Relaxed structures from a DFT study of CHCHCH adsorbed on Ni(111)

They can include metastable forms and reference structures, such as a clean host or a free molecule. Learned potentials proposed many of the starting structures, and made any amorphous part.

A slab (C3H3Ni64, net moment 37.8 μB), relaxed in rev-vdW-DF2 with the first 32 atoms held:
70
Lattice="9.8909 0 0 -4.9455 8.5658 0 0 0 22.5" pbc="T T F"
Ni 0 0 6
Ni 2.473 0 6
Ni 4.946 0 6
Ni 7.418 0 6
Ni -1.236 2.141 6
Ni 1.236 2.141 6
Ni 3.709 2.141 6
Ni 6.182 2.141 6
Ni -2.473 4.283 6
Ni 0 4.283 6
Ni 2.473 4.283 6
Ni 4.946 4.283 6
Ni -3.709 6.424 6
Ni -1.236 6.424 6
Ni 1.236 6.424 6
Ni 3.709 6.424 6
Ni 0 1.428 8.019
Ni 2.473 1.428 8.019
Ni 4.946 1.428 8.019
Ni 7.418 1.428 8.019
Ni -1.236 3.569 8.019
Ni 1.236 3.569 8.019
Ni 3.709 3.569 8.019
Ni 6.182 3.569 8.019
Ni -2.473 5.71 8.019
Ni 0 5.71 8.019
Ni 2.473 5.71 8.019
Ni 4.946 5.71 8.019
Ni -3.709 7.852 8.019
Ni -1.236 7.852 8.019
Ni 1.236 7.852 8.019
Ni 3.709 7.852 8.019
Ni 1.238 0.713 10.025
Ni 3.718 0.713 10.025
Ni 6.192 0.724 10.036
Ni 8.656 0.723 10.036
Ni 0.003 2.859 10.029
Ni 2.478 2.86 10.024
Ni 4.954 2.86 10.028
Ni -1.239 4.992 10.047
Ni 1.23 4.992 10.039
Ni 3.724 4.994 10.039
Ni 6.194 4.994 10.047
Ni -2.468 7.136 10.024
Ni 0.009 7.14 10.024
Ni 2.476 7.139 10.027
Ni 4.945 7.141 10.024
Ni 7.424 2.855 10.05
Ni 0.002 0.002 12.028
Ni 2.481 0.004 12.026
Ni 4.959 0.001 12.026
Ni 7.426 0 12.021
Ni 1.274 2.121 12.013
Ni 3.689 2.123 12.013
Ni 2.48 4.284 12.016
Ni 1.247 6.426 12.025
Ni 3.71 6.426 12.025
Ni -3.723 6.481 12.017
Ni -1.21 6.479 12.017
Ni -1.191 2.116 12.088
Ni 6.153 2.117 12.087
Ni 0.015 4.283 12.087
Ni 4.947 4.285 12.084
Ni -2.466 4.399 12.117
C -1.207 3.405 13.476
C 6.179 3.397 13.479
H -0.323 3.648 14.108
H 5.295 3.632 14.113
C 7.431 3.727 14.082
H -2.46 4.3 15.021

A slab (C3H3Ni64, net moment 38.3 μB), relaxed in rev-vdW-DF2 with the first 32 atoms held:
70
Lattice="9.8909 0 0 -4.9455 8.5658 0 0 0 22.5" pbc="T T F"
Ni 0 0 6
Ni 2.473 0 6
Ni 4.946 0 6
Ni 7.418 0 6
Ni -1.236 2.141 6
Ni 1.236 2.141 6
Ni 3.709 2.141 6
Ni 6.182 2.141 6
Ni -2.473 4.283 6
Ni 0 4.283 6
Ni 2.473 4.283 6
Ni 4.946 4.283 6
Ni -3.709 6.424 6
Ni -1.236 6.424 6
Ni 1.236 6.424 6
Ni 3.709 6.424 6
Ni 0 1.428 8.019
Ni 2.473 1.428 8.019
Ni 4.946 1.428 8.019
Ni 7.418 1.428 8.019
Ni -1.236 3.569 8.019
Ni 1.236 3.569 8.019
Ni 3.709 3.569 8.019
Ni 6.182 3.569 8.019
Ni -2.473 5.71 8.019
Ni 0 5.71 8.019
Ni 2.473 5.71 8.019
Ni 4.946 5.71 8.019
Ni -3.709 7.852 8.019
Ni -1.236 7.852 8.019
Ni 1.236 7.852 8.019
Ni 3.709 7.852 8.019
Ni 3.711 0.711 10.03
Ni 6.193 0.707 10.04
Ni 8.661 0.719 10.038
Ni -0.003 2.846 10.038
Ni 2.471 2.848 10.024
Ni 4.946 2.852 10.024
Ni 7.423 2.852 10.039
Ni -1.226 4.989 10.04
Ni 1.234 4.987 10.035
Ni 3.71 4.995 10.017
Ni 6.184 4.996 10.024
Ni -2.47 7.137 10.03
Ni 0.005 7.135 10.027
Ni 2.479 7.143 10.035
Ni 4.951 7.142 10.023
Ni 1.237 0.713 10.05
Ni 3.712 2.133 12.026
Ni 6.137 2.149 12.019
Ni 2.508 4.285 12.008
Ni 4.949 4.28 12.022
Ni 7.388 4.316 12.019
Ni -3.7 6.423 12.026
Ni -1.224 6.421 12.029
Ni 1.24 6.42 12.014
Ni 3.724 6.39 12.006
Ni -2.454 8.554 12.029
Ni 0.008 8.555 12.029
Ni 1.281 2.144 12.095
Ni 8.569 2.188 12.129
Ni 0.006 4.275 12.091
Ni 4.965 8.522 12.092
Ni 2.482 8.561 12.091
C 8.807 0.598 13.493
C 0.163 2.769 13.492
C -0.744 1.846 14.098
H 0.399 3.654 14.124
H 3.222 8.511 14.127
H 8.651 2.131 15.038

A slab (C3H3Ni64, net moment 37.6 μB), relaxed in rev-vdW-DF2 with the first 32 atoms held:
70
Lattice="9.8909 0 0 -4.9455 8.5658 0 0 0 22.5" pbc="T T F"
Ni 0 0 6
Ni 2.473 0 6
Ni 4.946 0 6
Ni 7.418 0 6
Ni -1.236 2.141 6
Ni 1.236 2.141 6
Ni 3.709 2.141 6
Ni 6.182 2.141 6
Ni -2.473 4.283 6
Ni 0 4.283 6
Ni 2.473 4.283 6
Ni 4.946 4.283 6
Ni -3.709 6.424 6
Ni -1.236 6.424 6
Ni 1.236 6.424 6
Ni 3.709 6.424 6
Ni 0 1.428 8.019
Ni 2.473 1.428 8.019
Ni 4.946 1.428 8.019
Ni 7.418 1.428 8.019
Ni -1.236 3.569 8.019
Ni 1.236 3.569 8.019
Ni 3.709 3.569 8.019
Ni 6.182 3.569 8.019
Ni -2.473 5.71 8.019
Ni 0 5.71 8.019
Ni 2.473 5.71 8.019
Ni 4.946 5.71 8.019
Ni -3.709 7.852 8.019
Ni -1.236 7.852 8.019
Ni 1.236 7.852 8.019
Ni 3.709 7.852 8.019
Ni 1.242 0.705 10.022
Ni 3.719 0.727 10.04
Ni 6.186 0.709 10.025
Ni 8.66 0.705 10.027
Ni 0.001 2.851 10.026
Ni 2.472 2.853 10.037
Ni 4.946 2.864 10.043
Ni 7.42 2.855 10.026
Ni -1.237 4.997 10.022
Ni 1.239 4.989 10.037
Ni 3.703 4.986 10.04
Ni 6.176 4.992 10.036
Ni -2.463 7.138 10.024
Ni 0.021 7.13 10.04
Ni 2.486 7.123 10.041
Ni 4.945 7.124 10.034
Ni 7.425 0.015 12.019
Ni 1.189 2.085 12.024
Ni 6.209 2.123 12.019
Ni 8.646 2.125 12.028
Ni -2.464 4.277 12.024
Ni -0.064 4.257 12.025
Ni -3.664 6.439 12.014
Ni -1.223 6.425 12.022
Ni -4.934 8.559 12.024
Ni -2.459 8.563 12.022
Ni 0.01 8.561 12.015
Ni 3.696 2.147 12.083
Ni 2.326 4.187 12.13
Ni 5.006 4.303 12.108
Ni 1.248 6.391 12.082
Ni 3.765 6.45 12.1
C 3.783 3.593 13.404
C 2.554 5.748 13.408
C 3.739 4.995 13.815
H 3.969 2.873 14.222
H 2.034 6.274 14.23
H 4.266 5.293 14.734

A slab (C3H3Ni64, net moment 37.7 μB), relaxed in rev-vdW-DF2 with the first 32 atoms held:
70
Lattice="9.8909 0 0 -4.9455 8.5658 0 0 0 22.5" pbc="T T F"
Ni 0 0 6
Ni 2.473 0 6
Ni 4.946 0 6
Ni 7.418 0 6
Ni -1.236 2.141 6
Ni 1.236 2.141 6
Ni 3.709 2.141 6
Ni 6.182 2.141 6
Ni -2.473 4.283 6
Ni 0 4.283 6
Ni 2.473 4.283 6
Ni 4.946 4.283 6
Ni -3.709 6.424 6
Ni -1.236 6.424 6
Ni 1.236 6.424 6
Ni 3.709 6.424 6
Ni 0 1.428 8.019
Ni 2.473 1.428 8.019
Ni 4.946 1.428 8.019
Ni 7.418 1.428 8.019
Ni -1.236 3.569 8.019
Ni 1.236 3.569 8.019
Ni 3.709 3.569 8.019
Ni 6.182 3.569 8.019
Ni -2.473 5.71 8.019
Ni 0 5.71 8.019
Ni 2.473 5.71 8.019
Ni 4.946 5.71 8.019
Ni -3.709 7.852 8.019
Ni -1.236 7.852 8.019
Ni 1.236 7.852 8.019
Ni 3.709 7.852 8.019
Ni 1.246 0.702 10.036
Ni 3.705 0.7 10.042
Ni 6.17 0.706 10.04
Ni 8.653 0.715 10.024
Ni 0.004 2.846 10.022
Ni 2.477 2.846 10.027
Ni 4.951 2.852 10.027
Ni 7.419 2.87 10.04
Ni -1.224 4.995 10.037
Ni 1.246 4.991 10.025
Ni 3.719 4.998 10.027
Ni 6.192 5.007 10.042
Ni -2.457 7.129 10.039
Ni 0.008 7.129 10.037
Ni 2.483 7.139 10.022
Ni 4.961 7.136 10.036
Ni 7.418 0 12.023
Ni 9.858 0.019 12.014
Ni -1.237 2.142 12.023
Ni 1.24 2.138 12.024
Ni 6.187 2.139 12.017
Ni 3.717 2.158 12.021
Ni 0.063 4.229 12.026
Ni 2.498 4.269 12.027
Ni 4.936 4.268 12.021
Ni 1.314 6.397 12.026
Ni 3.714 6.424 12.024
Ni 2.43 0.028 12.103
Ni -2.446 4.293 12.083
Ni -1.077 6.333 12.134
Ni 6.136 6.447 12.103
Ni 0.004 8.538 12.083
C -2.531 5.743 13.404
C -1.294 7.886 13.404
C -2.505 7.157 13.792
H -2.704 5.035 14.235
H -0.766 8.388 14.235
H -3.043 7.467 14.699

A slab (C3H3Ni64, net moment 37.7 μB), relaxed in rev-vdW-DF2 with the first 32 atoms held:
70
Lattice="9.8909 0 0 -4.9455 8.5658 0 0 0 22.5" pbc="T T F"
Ni 0 0 6
Ni 2.473 0 6
Ni 4.946 0 6
Ni 7.418 0 6
Ni -1.236 2.141 6
Ni 1.236 2.141 6
Ni 3.709 2.141 6
Ni 6.182 2.141 6
Ni -2.473 4.283 6
Ni 0 4.283 6
Ni 2.473 4.283 6
Ni 4.946 4.283 6
Ni -3.709 6.424 6
Ni -1.236 6.424 6
Ni 1.236 6.424 6
Ni 3.709 6.424 6
Ni 0 1.428 8.019
Ni 2.473 1.428 8.019
Ni 4.946 1.428 8.019
Ni 7.418 1.428 8.019
Ni -1.236 3.569 8.019
Ni 1.236 3.569 8.019
Ni 3.709 3.569 8.019
Ni 6.182 3.569 8.019
Ni -2.473 5.71 8.019
Ni 0 5.71 8.019
Ni 2.473 5.71 8.019
Ni 4.946 5.71 8.019
Ni -3.709 7.852 8.019
Ni -1.236 7.852 8.019
Ni 1.236 7.852 8.019
Ni 3.709 7.852 8.019
Ni 1.236 0.7 10.034
Ni 3.719 0.714 10.021
Ni 6.194 0.715 10.02
Ni 8.669 0.703 10.04
Ni 0.002 2.848 10.026
Ni 2.476 2.848 10.026
Ni 4.948 2.869 10.041
Ni 7.422 2.864 10.04
Ni -1.241 4.992 10.034
Ni 1.237 4.993 10.027
Ni 3.713 4.994 10.034
Ni 6.181 5.006 10.038
Ni -2.461 7.137 10.025
Ni 0.011 7.137 10.02
Ni 2.491 7.125 10.043
Ni 4.957 7.123 10.038
Ni 2.526 0.03 12.019
Ni 4.961 0 12.021
Ni 7.4 0.001 12.015
Ni -1.233 2.134 12.019
Ni 1.227 2.123 12.025
Ni 3.702 2.125 12.027
Ni 6.183 2.112 12.015
Ni 2.429 4.248 12.014
Ni -0.011 4.264 12.024
Ni -1.173 6.435 12.018
Ni 1.227 6.413 12.026
Ni 4.891 4.229 12.1
Ni 7.404 4.296 12.086
Ni 3.644 6.386 12.104
Ni -3.563 6.496 12.149
Ni 4.96 8.533 12.085
C 6.094 4.943 13.409
C 4.868 7.082 13.407
C 4.876 5.668 13.792
H 6.625 4.448 14.243
H 4.705 7.794 14.238
H 4.334 5.358 14.698
